Relaxed point defects in Sr3AlFO4 (I4/mcm)

Each is one defect in a periodic cell, named by the atoms that it adds and removes. Nearby atoms may have rearranged, and its site needn't be the most stable one. Unless it was free, the lattice is the bulk crystal's, which may come from another functional.

F in place of one Sr atom (Al8F9O32Sr23, charge -1, atomic moments summing to 1.8 μB), loosely relaxed in r2SCAN+rVV10:
72
Lattice="-6.7211 -6.7211 0 6.7211 -6.7211 0 0 0 11.1299" pbc="T T T"
F 0.013 -13.37 0.002
Sr -1.103 -11.09 -0.001
F 1.025 -10.123 0.006
Sr -2.168 -7.892 0.002
Sr 4.435 -7.825 -0.001
F -0.019 -6.719 0.004
Sr -1.079 -4.512 0
Sr 1.13 -2.217 0
O -4.328 -7.681 1.64
O -2.405 -5.769 1.618
O 2.452 -7.623 1.724
O 4.383 -5.709 1.679
O 0.959 -4.344 1.656
O -0.93 -2.366 1.652
O -1.122 -9.248 1.787
O 1.077 -11.293 2.104
Sr 3.281 -9.877 2.62
Sr 0.125 -6.862 2.623
Al -3.365 -6.705 2.744
Al 3.41 -6.65 2.807
Al -0.015 -3.384 2.782
Sr 3.345 -3.351 2.783
Sr -0.043 -0.12 2.788
Al -0.045 -10.096 2.861
O 0.938 -9.061 3.904
O 4.349 -7.644 3.929
O -4.386 -5.773 3.881
O 2.433 -5.71 3.935
O -0.986 -4.295 3.928
O 0.945 -2.402 3.908
O -0.968 -11.019 4.028
O -2.479 -7.627 3.954
Sr 1.098 -11.186 5.566
F 3.308 -10.058 5.563
Sr -1.165 -8.902 5.562
Sr -4.511 -7.856 5.566
Sr 2.23 -7.811 5.564
F 0.003 -6.704 5.57
Sr -2.227 -5.557 5.566
Sr 4.475 -5.581 5.564
Sr 1.105 -4.485 5.566
F 3.331 -3.332 5.554
Sr -1.153 -2.254 5.564
F 0.004 -0.01 5.579
O -0.98 -11.008 7.101
O 0.938 -9.062 7.222
O -2.481 -7.633 7.178
O 4.348 -7.648 7.2
O 2.438 -5.706 7.193
O -0.993 -4.288 7.202
O 0.951 -2.408 7.223
O -4.383 -5.768 7.253
Al -0.048 -10.092 8.267
Al 3.411 -6.65 8.321
Al -0.014 -3.385 8.348
Sr 3.348 -3.352 8.345
Sr -0.041 -0.124 8.345
Al -3.364 -6.707 8.388
Sr 3.286 -9.879 8.505
Sr 0.125 -6.865 8.509
O 1.071 -11.29 9.026
O -1.119 -9.243 9.345
O 2.452 -7.623 9.403
O 4.387 -5.712 9.449
O -4.331 -7.678 9.491
O -2.4 -5.774 9.512
O 0.955 -4.349 9.474
O -0.926 -2.363 9.477
Sr 2.222 -5.683 11.129
Sr -4.482 -5.468 11.128
F -3.165 -3.371 11.123
F 3.319 -3.382 11.125

F in place of one Sr atom (Al8F9O32Sr23, charge -3), relaxed in r2SCAN+rVV10:
72
Lattice="-6.7211 -6.7211 0 6.7211 -6.7211 0 0 0 11.1299" pbc="T T T"
F 0.002 -13.437 0.063
Sr -1.141 -11.235 0.112
Sr 4.521 -7.86 0.106
Sr -4.515 -5.576 0.115
Sr 1.143 -2.2 0.113
O -0.945 -9.074 1.543
O 2.36 -7.67 1.546
O -2.355 -5.768 1.546
O 0.949 -4.362 1.549
O 1.086 -10.809 1.631
O -4.09 -7.802 1.63
O 4.093 -5.637 1.626
O -1.082 -2.626 1.626
Al -0.011 -9.982 2.746
Al -3.262 -6.708 2.748
Sr 0.002 -6.72 2.695
Al 3.268 -6.731 2.745
Al 0.01 -3.452 2.748
Sr -3.36 -10.08 2.819
Sr -3.358 -3.361 2.825
O -1.118 -10.747 3.877
O 0.91 -9.015 3.901
O 4.041 -7.833 3.878
O -2.289 -7.628 3.899
O 2.302 -5.806 3.898
O -4.028 -5.606 3.882
O -0.915 -4.418 3.901
O 1.111 -2.68 3.881
F 0.008 -13.403 4.125
Sr 1.067 -11.378 5.369
Sr -4.649 -7.789 5.38
Sr 4.657 -5.657 5.367
Sr -1.073 -2.078 5.381
F -3.355 -10.081 5.483
F 3.354 -10.082 5.487
Sr -1.135 -8.933 5.577
Sr 2.218 -7.855 5.574
Sr -2.214 -5.581 5.581
Sr 1.142 -4.504 5.578
F 0.002 -6.716 5.831
F -0.006 -0.033 6.397
O -1.1 -10.95 7.179
O 1.027 -9.268 7.185
O 4.213 -7.843 7.185
O -2.559 -7.749 7.181
O 2.562 -5.692 7.18
O -4.228 -5.61 7.184
O -1.031 -4.146 7.175
O 1.13 -2.51 7.187
Sr -3.361 -3.36 8.188
Sr 3.366 -3.368 8.182
Al -0.019 -10.133 8.307
Al -3.414 -6.698 8.308
Al 3.416 -6.744 8.307
Al 0.027 -3.305 8.307
Sr 0.003 -6.724 8.391
Sr 0.007 -13.431 8.644
O -0.885 -9.051 9.409
O 2.327 -7.598 9.413
O -2.321 -5.842 9.406
O 0.876 -4.402 9.408
O 0.84 -11.13 9.505
O -4.414 -7.55 9.509
O 4.417 -5.882 9.502
O -0.823 -2.299 9.505
F -3.357 -3.358 10.865
F 3.359 -3.359 10.865
Sr 1.129 -8.958 11.046
Sr -2.237 -7.846 11.045
Sr 2.237 -5.592 11.045
Sr -1.125 -4.483 11.041
F 0.001 -6.722 11.08

F in place of one Sr atom (Al8F9O32Sr23, charge -2, atomic moments summing to 0.9 μB), loosely relaxed in r2SCAN+rVV10:
72
Lattice="-6.7211 -6.7211 0 6.7211 -6.7211 0 0 0 11.1299" pbc="T T T"
F -0.043 -6.709 0.034
Sr -4.548 -5.435 0.04
F 0.005 -13.391 0.199
F 1.013 -9.936 0.937
O -4.268 -7.762 1.642
O -2.465 -5.742 1.608
O 4.35 -5.615 1.645
O 0.999 -4.31 1.59
O 2.474 -7.547 1.674
O -0.996 -2.453 1.67
O -1.256 -9.277 1.753
O 1.197 -11.511 2.431
Sr 3.162 -9.792 2.516
Sr 0.098 -6.818 2.606
Al -0.01 -10.089 2.73
Sr -3.327 -10.067 2.793
Al -3.346 -6.742 2.752
Al 3.412 -6.585 2.775
Al 0.006 -3.441 2.767
Sr -0.042 -0.206 2.804
O 0.906 -8.983 3.811
O -2.365 -7.604 3.941
O 4.372 -7.58 3.884
O 2.409 -5.719 3.943
O -0.803 -4.501 3.911
O 0.889 -2.398 3.907
O -0.988 -10.936 3.986
O -4.395 -5.962 3.963
F 3.326 -10.066 5.2
Sr 1.12 -11.205 5.473
F -3.374 -10.05 5.5
Sr -1.123 -8.916 5.545
Sr 2.24 -7.824 5.542
Sr 4.504 -5.563 5.538
Sr -1.162 -2.257 5.526
Sr -4.499 -7.869 5.584
Sr -2.222 -5.582 5.559
Sr 1.119 -4.492 5.594
F -0.006 -0.02 5.613
F 0.033 -6.719 5.867
O -0.964 -11.008 7.109
O 4.295 -7.712 7.142
O -4.293 -5.712 7.148
O 1.039 -9.186 7.209
O -2.507 -7.722 7.2
O 2.539 -5.649 7.183
O -1.137 -4.151 7.189
O 0.973 -2.453 7.209
Al -0.001 -10.137 8.305
Sr -3.326 -10.05 8.284
Sr -6.691 -6.706 8.344
Al -3.386 -6.677 8.334
Al 3.437 -6.679 8.295
Al -0.059 -3.354 8.335
Sr 3.24 -9.989 8.45
Sr 0.105 -6.928 8.531
O 0.871 -11.246 9.342
O -1.06 -9.162 9.32
O 2.429 -7.605 9.377
O 4.454 -5.792 9.436
O 0.853 -4.403 9.43
O -4.406 -7.582 9.469
O -2.403 -5.78 9.486
O -0.893 -2.305 9.495
F 3.319 -3.377 10.886
F -3.25 -3.349 11.013
Sr -1.042 -11.041 11.059
Sr -2.206 -7.878 11.108
Sr 4.441 -7.806 11.099
Sr 2.223 -5.659 11.075
Sr -1.124 -4.498 11.11
Sr 1.133 -2.22 11.105

F in place of one Al atom (Al7F9O32Sr24, charge -2), loosely relaxed in r2SCAN+rVV10:
72
Lattice="-6.7211 -6.7211 0 6.7211 -6.7211 0 0 0 11.1299" pbc="T T T"
Sr 4.493 -7.884 0.048
Sr 2.237 -5.615 0.013
Sr -1.138 -4.49 0.023
Sr 1.138 -2.259 0.033
F -0.018 -6.737 0.144
Sr 1.05 -9.01 0.159
O 1.062 -11.167 1.413
O -1.261 -9.222 1.399
O -4.278 -7.707 1.566
O -2.43 -5.743 1.641
O 0.951 -4.343 1.646
O -0.956 -2.457 1.612
O 2.451 -7.701 1.675
O 4.321 -5.745 1.675
Sr 2.994 -10.17 2.724
F -0.061 -9.057 2.711
Al -3.387 -6.748 2.735
Sr -0.018 -12.91 2.771
Al 3.39 -6.742 2.828
Sr 0.06 -6.572 2.818
Al 0.019 -3.334 2.788
Sr -3.062 -10.179 2.867
O -2.429 -7.678 3.895
O -4.36 -5.775 3.882
O 2.378 -5.783 3.924
O -0.869 -4.382 3.925
O 4.34 -7.638 3.995
O 0.966 -2.431 3.97
O 1.178 -9.1 4.124
O -1.063 -11.172 4.151
Sr -1.06 -9.004 5.401
Sr -4.492 -7.861 5.531
Sr -2.228 -5.607 5.528
Sr -1.126 -2.247 5.522
Sr 1.081 -11.202 5.565
Sr 2.298 -7.814 5.646
F 0.018 -6.723 5.585
Sr 1.142 -4.484 5.574
F -3.343 -3.391 5.6
F 3.353 -3.365 5.637
Sr 4.472 -5.637 5.694
F 0.01 -0.034 5.791
O 0.992 -9.13 7.214
O -2.378 -7.717 7.156
O -4.265 -5.743 7.177
O -0.964 -4.333 7.194
O 0.991 -2.455 7.236
O -1.011 -10.997 7.27
O 4.282 -7.77 7.295
O 2.384 -5.791 7.284
Sr -3.332 -10.059 8.304
Al 0.008 -10.054 8.344
Al -3.326 -6.741 8.278
Sr -3.382 -3.383 8.335
Sr 0.01 -6.755 8.351
Al 3.333 -6.775 8.414
Al -0.004 -3.404 8.351
Sr -0.007 -0.057 8.378
O 0.96 -11.068 9.418
O -4.313 -7.708 9.389
O -2.344 -5.8 9.417
O -0.913 -9.065 9.472
O 2.329 -7.689 9.542
O 4.343 -5.844 9.508
O 0.898 -4.406 9.494
O -0.945 -2.418 9.476
F 3.356 -3.396 10.918
Sr -2.29 -7.804 11.034
Sr -4.466 -5.639 11.016
F -3.364 -3.368 11.004
F 0.002 -0.055 11.001
Sr -1.076 -11.239 11.101

F in place of one Al atom (Al7F9O32Sr24, charge -4), relaxed in r2SCAN+rVV10:
72
Lattice="-6.7211 -6.7211 0 6.7211 -6.7211 0 0 0 11.1299" pbc="T T T"
Sr -1.07 -11.157 0.032
Sr -1.12 -4.51 0.024
Sr 1.118 -2.243 0.039
Sr 1.08 -9.032 0.067
Sr 2.233 -5.575 0.113
O -1.012 -8.973 1.315
O 0.978 -11.169 1.377
O 2.466 -7.656 1.562
O -4.37 -7.628 1.572
O -2.457 -5.767 1.574
O 4.334 -5.786 1.611
O 0.876 -4.315 1.604
O -0.972 -2.412 1.566
Sr -3.43 -3.433 2.594
Sr -0.007 -13.235 2.68
Al -3.389 -6.728 2.728
Al 3.429 -6.785 2.814
Al -0.034 -3.344 2.766
Sr -2.473 -10.096 2.879
Sr 0.219 -7.405 2.887
O -4.338 -5.722 3.847
F -0.563 -9.252 3.919
O 1.821 -9.073 3.914
O 4.485 -7.675 3.898
O -1.049 -4.233 3.922
O 0.874 -2.387 3.944
O -1.007 -11.624 4
O -2.544 -7.657 3.96
O 2.413 -5.904 3.955
Sr 0.998 -10.991 5.148
Sr 1.132 -4.527 5.442
Sr -4.547 -7.817 5.499
Sr -2.279 -5.568 5.504
Sr -1.116 -2.244 5.54
F -0.007 -6.785 5.558
Sr 4.477 -5.694 5.648
F 3.345 -3.392 5.65
Sr 2.337 -7.864 5.678
F 0.01 -0.073 5.812
Sr -1.271 -8.925 5.949
F -3.255 -3.376 5.953
O 0.894 -9.073 7.215
O -2.497 -7.522 7.211
O -4.457 -5.691 7.184
O -0.827 -4.465 7.196
O 1.003 -2.469 7.207
O -1.01 -11.064 7.268
O 4.36 -7.65 7.306
O 2.345 -5.745 7.297
Sr 0.019 -13.381 8.288
Al 0.001 -10.098 8.331
Sr 0.036 -6.67 8.343
Al -3.479 -6.616 8.309
Al 0.019 -3.409 8.325
Sr 3.309 -10.092 8.39
Al 3.344 -6.709 8.397
Sr 3.254 -3.429 8.404
O 0.977 -11.023 9.434
O -1.016 -9.101 9.354
O -4.402 -7.654 9.402
O -2.478 -5.66 9.408
O -1.003 -2.492 9.431
O 2.403 -7.73 9.473
O 4.26 -5.717 9.517
O 1.004 -4.305 9.492
F 0.013 -6.694 10.877
F -0.044 -0.043 10.929
Sr -2.279 -7.789 11.001
F -3.34 -3.355 11.049
F 3.338 -3.342 10.983
Sr 4.48 -7.845 11.086
Sr -4.489 -5.636 11.081

F in place of one Al atom (Al7F9O32Sr24, charge -1, atomic moments summing to 0.8 μB), loosely relaxed in r2SCAN+rVV10:
72
Lattice="-6.7211 -6.7211 0 6.7211 -6.7211 0 0 0 11.1299" pbc="T T T"
Sr -1.115 -11.242 0.005
Sr 4.472 -7.88 0.025
Sr 2.228 -5.611 0.013
Sr -1.146 -4.478 0.018
Sr 1.127 -2.257 0.001
F -0.025 -6.727 0.142
Sr 1.039 -8.988 0.152
O -1.257 -9.209 1.418
O 0.989 -11.214 1.505
O -4.316 -7.691 1.589
O -2.444 -5.736 1.637
O -0.947 -2.403 1.623
O 2.434 -7.717 1.689
O 4.313 -5.763 1.667
O 0.965 -4.314 1.657
F -0.047 -9.09 2.743
Al -3.38 -6.744 2.744
Sr 0 -13.254 2.766
Sr -3.183 -10.13 2.786
Sr 3.099 -10.142 2.779
Al 3.384 -6.743 2.82
Sr 0.042 -6.582 2.802
Al 0.011 -3.319 2.785
O -2.413 -7.686 3.882
O -4.35 -5.79 3.891
O 2.394 -5.777 3.925
O -0.885 -4.363 3.912
O 0.942 -2.373 3.948
O 4.366 -7.634 3.977
O -0.976 -11.233 4.057
O 1.192 -9.143 4.134
Sr -1.044 -8.984 5.402
F -3.326 -10.094 5.529
Sr -2.219 -5.608 5.534
Sr 1.122 -11.219 5.554
Sr -4.474 -7.864 5.55
F 0.028 -6.724 5.567
Sr 1.148 -4.475 5.567
F -3.326 -3.382 5.578
Sr -1.117 -2.251 5.553
Sr 2.298 -7.815 5.651
Sr 4.482 -5.636 5.665
F 0.013 -0.031 5.764
O -0.999 -10.988 7.232
O 1.002 -9.131 7.225
O -2.378 -7.714 7.168
O -4.263 -5.734 7.184
O -0.958 -4.34 7.192
O 1.009 -2.466 7.238
O 4.297 -7.73 7.278
O 2.416 -5.756 7.258
Sr -3.32 -10.071 8.313
Al 0.005 -10.057 8.346
Sr 3.337 -10.101 8.339
Al -3.331 -6.731 8.29
Al -0.002 -3.407 8.349
Sr 0.005 -6.752 8.355
Al 3.338 -6.75 8.403
Sr -0.01 -0.039 8.379
O -4.329 -7.676 9.413
O -2.369 -5.781 9.44
O 0.941 -11.059 9.456
O -0.927 -9.066 9.469
O 2.334 -7.673 9.531
O 4.337 -5.814 9.502
O 0.897 -4.406 9.497
O -0.957 -2.421 9.469
Sr -2.292 -7.804 11.036
Sr -4.482 -5.636 11.034
F 3.342 -3.384 10.965
F -0.007 -0.046 11.035
F 3.319 -10.093 11.075

F in place of one Al atom (Al7F9O32Sr24, charge -3, atomic moments summing to 0.9 μB), loosely relaxed in r2SCAN+rVV10:
72
Lattice="-6.7211 -6.7211 0 6.7211 -6.7211 0 0 0 11.1299" pbc="T T T"
Sr 4.464 -7.89 0.026
Sr 2.229 -5.622 0.015
Sr -1.164 -4.472 0.026
Sr 1.132 -2.263 0
F -0.048 -6.707 0.209
Sr 0.927 -8.997 0.339
O -1.502 -9.425 1.27
O 1.033 -11.174 1.411
O -4.358 -7.643 1.542
O -0.933 -2.396 1.582
O 2.507 -7.727 1.675
O -2.427 -5.757 1.67
O 4.344 -5.779 1.657
O 0.969 -4.27 1.662
Sr 2.941 -10.206 2.734
F -0.058 -8.66 2.694
Al -3.426 -6.759 2.737
Sr -0.008 -12.887 2.769
Al 3.427 -6.765 2.828
Sr 0.047 -6.373 2.797
Al 0.015 -3.246 2.786
Sr -3.042 -10.234 2.872
O -2.518 -7.715 3.902
O -4.372 -5.778 3.894
O 2.417 -5.772 3.898
O -0.895 -4.298 3.916
O 4.379 -7.632 4.017
O 0.947 -2.373 3.989
O -1.058 -11.203 4.133
O 1.406 -9.371 4.295
Sr -0.93 -9.013 5.182
F 0.051 -6.718 5.425
Sr -4.465 -7.867 5.55
Sr -2.214 -5.624 5.529
Sr 1.097 -11.244 5.638
F -3.344 -10.086 5.621
Sr 2.329 -7.833 5.631
Sr 1.165 -4.476 5.565
Sr -1.115 -2.259 5.562
Sr 4.486 -5.634 5.703
F -3.249 -3.429 5.833
F 0.007 -0.063 5.851
O -2.325 -7.704 7.156
O -4.249 -5.78 7.185
O -0.872 -4.425 7.167
O -1.011 -10.978 7.276
O 1.01 -9.086 7.263
O 4.273 -7.76 7.313
O 2.379 -5.762 7.286
O 1.02 -2.497 7.266
Sr -3.261 -10.019 8.253
Al 0.006 -10.025 8.347
Al -3.292 -6.743 8.284
Sr 3.29 -10.08 8.368
Sr 0.011 -6.784 8.354
Al 3.302 -6.77 8.412
Al 0.007 -3.466 8.354
Sr -0.014 -0.077 8.386
O 0.948 -11.081 9.389
O -4.296 -7.703 9.381
O -2.347 -5.77 9.42
O -0.956 -2.452 9.444
O -0.926 -9.039 9.463
O 4.339 -5.871 9.493
O 0.825 -4.481 9.535
O 2.295 -7.664 9.559
F 3.273 -3.43 10.751
F 0 -0.074 10.943
Sr -1.097 -11.269 11.045
F 3.33 -10.086 11.012
Sr -4.482 -5.625 11.004
Sr -2.325 -7.809 11.059

O in place of one Sr atom (Al8F8O33Sr23, charge -2), loosely relaxed in r2SCAN+rVV10:
72
Lattice="-6.7211 -6.7211 0 6.7211 -6.7211 0 0 0 11.1299" pbc="T T T"
Sr -1.121 -11.246 0.076
Sr 4.475 -7.828 0.056
Sr -4.532 -5.595 0.088
Sr 1.109 -2.168 0.085
O 1.084 -10.833 1.634
O -0.958 -9.1 1.614
O -4.097 -7.785 1.629
O 2.333 -7.649 1.617
O -2.359 -5.745 1.633
O 4.117 -5.649 1.636
O 0.889 -4.257 1.591
O -1.273 -2.661 1.567
Sr -3.227 -10.07 2.682
Al -0.11 -3.319 2.72
Sr 3.312 -10.059 2.8
Al 0.012 -10.025 2.781
Al -3.31 -6.704 2.785
Sr 0.005 -6.668 2.786
Al 3.293 -6.715 2.786
O 0.424 -1.776 3.557
O -1.06 -10.847 3.923
O 0.941 -9.067 3.945
O 4.107 -7.772 3.941
O -2.322 -7.626 3.939
O 2.307 -5.792 3.938
O -4.131 -5.647 3.943
O -0.882 -4.266 3.995
O 1.462 -2.783 3.964
Sr 1.104 -11.235 5.483
Sr -4.532 -7.793 5.497
Sr 4.511 -5.588 5.475
Sr -1.152 -2.158 5.527
F 3.347 -10.068 5.64
Sr -1.141 -8.943 5.595
Sr 2.214 -7.838 5.601
Sr -2.226 -5.564 5.589
Sr 1.121 -4.517 5.642
F -3.35 -10.084 5.703
F -0.018 -6.72 5.718
F -0.02 -13.396 5.818
O -1.007 -11.032 7.208
O 0.978 -9.174 7.236
O -2.475 -7.687 7.213
O 4.293 -7.691 7.227
O -4.319 -5.701 7.212
O 2.422 -5.738 7.238
O 0.955 -2.373 7.174
O -0.988 -4.273 7.255
Sr -3.365 -10.067 8.331
Al -0.019 -10.119 8.346
Sr 3.338 -10.079 8.315
Al -3.414 -6.71 8.343
Al -0.002 -3.29 8.344
Sr -0.011 -6.711 8.37
Al 3.373 -6.703 8.36
Sr 6.695 -6.704 8.38
O 0.896 -11.101 9.495
O -0.952 -9.107 9.454
O -4.382 -7.656 9.48
O 2.363 -7.625 9.472
O -2.411 -5.792 9.462
O 4.341 -5.754 9.492
O 0.963 -4.265 9.457
O -0.941 -2.32 9.479
F 3.31 -10.08 10.899
F -3.355 -10.062 11.033
F 6.699 -6.717 11.047
Sr 1.111 -8.94 11.094
Sr -2.231 -7.83 11.094
F -0.008 -6.695 11.06
Sr 2.21 -5.553 11.114
Sr -1.162 -4.471 11.063

O in place of one Sr atom (Al8F8O33Sr23, charge -4), loosely relaxed in r2SCAN+rVV10:
72
Lattice="-6.7211 -6.7211 0 6.7211 -6.7211 0 0 0 11.1299" pbc="T T T"
Sr -1.817 -8.093 0.271
O 0.178 -8.667 1.563
O 4.744 -6.039 1.611
O -2.309 -5.897 1.588
O -0.904 -2.405 1.581
O -1.898 -9.977 1.679
O -4.368 -7.658 1.664
O 2.519 -7.352 1.688
O 1.031 -4.276 1.658
O 0.759 -11.292 1.752
Sr 2.51 -9.657 2.227
Al -0.345 -10.047 2.583
Sr 0.306 -6.666 2.726
Sr -6.635 -6.731 2.758
Al -3.32 -6.728 2.76
Al 3.607 -6.597 2.801
Al -0.032 -3.358 2.766
Sr 3.105 -3.293 3.055
O -2.428 -7.734 3.92
O -4.286 -5.818 3.927
O 2.581 -5.641 3.928
O -0.792 -4.419 3.939
O 0.874 -2.347 3.936
O -0.99 -10.95 4.041
O 0.932 -9.122 4.025
O 4.38 -7.62 4.004
Sr 1.152 -11.172 5.447
Sr -1.069 -8.931 5.548
Sr -2.203 -5.571 5.506
Sr -1.125 -2.261 5.536
Sr 2.308 -7.86 5.553
Sr -4.478 -7.797 5.586
F -6.691 -6.711 5.601
F 0.085 -6.718 5.57
Sr 4.545 -5.563 5.591
Sr 1.144 -4.489 5.626
F -3.375 -10.023 5.671
F -3.331 -3.357 5.703
O -4.308 -5.783 7.12
O -0.908 -4.341 7.142
O -0.919 -11.001 7.161
O 1.029 -9.107 7.246
O 4.398 -7.664 7.175
O -2.36 -7.625 7.198
O 2.482 -5.753 7.177
O 0.944 -2.39 7.199
Al 0.051 -10.107 8.336
Sr -3.24 -9.968 8.315
Sr -6.649 -6.716 8.331
Al -3.331 -6.654 8.321
Al 3.448 -6.708 8.307
Al -0.011 -3.389 8.32
Sr 3.244 -10.026 8.45
Sr 0.13 -6.888 8.46
O 0.984 -11.202 9.335
O -1.012 -9.153 9.341
O -4.331 -7.63 9.392
O 2.465 -7.644 9.397
O 4.447 -5.794 9.42
O -2.483 -5.59 9.42
O 0.948 -4.341 9.435
O -0.978 -2.437 9.441
F 3.309 -3.402 10.698
F 0.024 -6.543 10.894
F 0.076 -0.087 10.924
Sr -0.976 -11.221 11.057
Sr 4.488 -7.857 11.097
Sr -4.441 -5.645 11.101
Sr 2.283 -5.625 11.059
Sr -1.148 -4.477 11.126
F -3.372 -3.379 11.066
Sr 1.211 -2.256 11.077

O in place of one Sr atom (Al8F8O33Sr23, charge -3, atomic moments summing to 0.9 μB), loosely relaxed in r2SCAN+rVV10:
72
Lattice="-6.7211 -6.7211 0 6.7211 -6.7211 0 0 0 11.1299" pbc="T T T"
F -3.35 -3.379 0.018
Sr -1.977 -7.966 0.118
O 0.04 -8.593 1.441
O 4.51 -5.869 1.618
O -2.339 -5.814 1.602
O -0.951 -2.399 1.612
O 0.889 -11.212 1.744
O -1.657 -9.735 1.748
O -4.336 -7.657 1.657
O 2.493 -7.599 1.708
O 0.983 -4.313 1.652
Sr 3.005 -9.927 2.524
Sr 0.043 -13.355 2.749
Al -0.103 -10.009 2.659
Al -3.311 -6.719 2.762
Al 3.497 -6.684 2.786
Sr 0.232 -6.642 2.791
Al -0.034 -3.353 2.766
Sr 3.163 -3.386 2.908
O 0.981 -9.148 3.925
O -2.391 -7.697 3.917
O -4.257 -5.761 3.912
O 2.503 -5.706 3.906
O -0.872 -4.363 3.935
O 0.947 -2.4 3.908
O -0.891 -11.014 3.998
O 4.363 -7.658 3.967
Sr 1.153 -11.194 5.497
Sr -1.092 -8.956 5.533
F -6.679 -6.729 5.504
F 0.075 -6.736 5.505
Sr -2.206 -5.582 5.546
Sr 4.544 -5.577 5.547
Sr -1.107 -2.249 5.544
F -3.36 -10.055 5.596
Sr 2.295 -7.862 5.553
Sr -4.463 -7.819 5.553
Sr 1.144 -4.485 5.604
F -3.334 -3.351 5.656
O -0.916 -11.049 7.14
O -4.34 -5.821 7.143
O 0.984 -9.112 7.233
O -2.355 -7.631 7.189
O 4.42 -7.627 7.159
O 2.457 -5.766 7.165
O -0.873 -4.359 7.162
O 0.95 -2.373 7.189
Al 0.003 -10.118 8.328
Sr -6.67 -6.703 8.33
Al -3.34 -6.687 8.327
Al 3.452 -6.693 8.299
Al 0.008 -3.369 8.323
Sr -3.312 -10.032 8.384
Sr 0.128 -6.878 8.406
Sr 3.21 -10.018 8.498
O 0.956 -11.187 9.339
O -1.077 -9.188 9.337
O -4.294 -7.675 9.437
O 2.479 -7.665 9.371
O 4.403 -5.75 9.435
O -2.5 -5.618 9.436
O 1.019 -4.277 9.441
O -0.973 -2.425 9.45
F -0.016 -6.544 10.819
F 3.313 -3.419 10.894
F 0.033 -0.047 11.024
Sr -0.98 -11.152 11.083
Sr 4.448 -7.852 11.106
Sr 2.244 -5.684 11.08
Sr -4.472 -5.593 11.109
Sr -1.139 -4.462 11.094
Sr 1.18 -2.235 11.1

O in place of one Al atom (Al7F8O33Sr24, charge +1), loosely relaxed in r2SCAN+rVV10:
72
Lattice="-6.7211 -6.7211 0 6.7211 -6.7211 0 0 0 11.1299" pbc="T T T"
Sr -1.195 -11.188 0.037
Sr 4.463 -7.847 0.016
Sr 2.205 -5.59 0.003
Sr -1.143 -4.487 0.009
F -0.019 -13.42 0.14
F 3.286 -10.09 0.056
O -1.064 -9.072 1.45
O -2.454 -5.743 1.586
O 1.004 -4.287 1.639
O -4.331 -7.701 1.664
O 2.374 -7.716 1.684
O 4.233 -5.704 1.689
O -0.986 -2.434 1.668
O 0.761 -11.145 1.888
Sr 3.275 -3.292 2.703
O 0.006 -10.396 2.777
Sr 0.004 -7.018 2.803
Al -3.34 -6.703 2.759
Al 3.32 -6.718 2.809
Al -0.011 -3.422 2.782
Sr 0.007 -0.241 2.782
Sr -3.29 -3.303 2.85
O -0.699 -11.22 3.637
O -2.359 -7.669 3.879
O 4.339 -7.68 3.905
O -4.296 -5.74 3.888
O -1.005 -4.301 3.931
O 0.949 -2.421 3.897
O 2.37 -5.813 3.977
O 1.023 -9.057 4.13
F -3.292 -10.099 5.374
F 0.001 -13.418 5.48
Sr 1.18 -11.188 5.54
Sr -4.479 -7.849 5.547
Sr -1.115 -8.923 5.585
Sr -2.228 -5.592 5.561
Sr 4.477 -5.616 5.575
Sr 1.129 -4.492 5.557
F -3.325 -3.341 5.615
Sr -1.106 -2.234 5.591
Sr 2.269 -7.819 5.671
F 0 -6.718 5.705
O -0.941 -11.035 7.146
O -2.458 -7.7 7.21
O 4.354 -7.626 7.221
O -4.347 -5.733 7.2
O 2.472 -5.688 7.229
O -0.98 -4.301 7.224
O 0.981 -2.401 7.213
O 0.998 -9.147 7.266
Sr -0.015 -13.421 8.349
Al -0.015 -10.102 8.348
Al -3.402 -6.702 8.325
Sr -3.355 -3.359 8.335
Al -0.008 -3.347 8.346
Sr -0.01 -6.683 8.368
Al 3.383 -6.689 8.372
Sr 3.338 -3.361 8.356
O -0.996 -9.116 9.435
O 0.886 -11.065 9.543
O 2.401 -7.655 9.483
O -4.393 -7.61 9.482
O 4.355 -5.755 9.506
O -2.45 -5.729 9.46
O 0.936 -4.325 9.473
O -0.973 -2.377 9.479
Sr -2.286 -7.815 11.039
F 3.307 -3.339 11.032
Sr 1.092 -8.934 11.104
F -0.022 -6.721 11.08
Sr -4.5 -5.612 11.113
Sr 1.084 -2.239 11.106
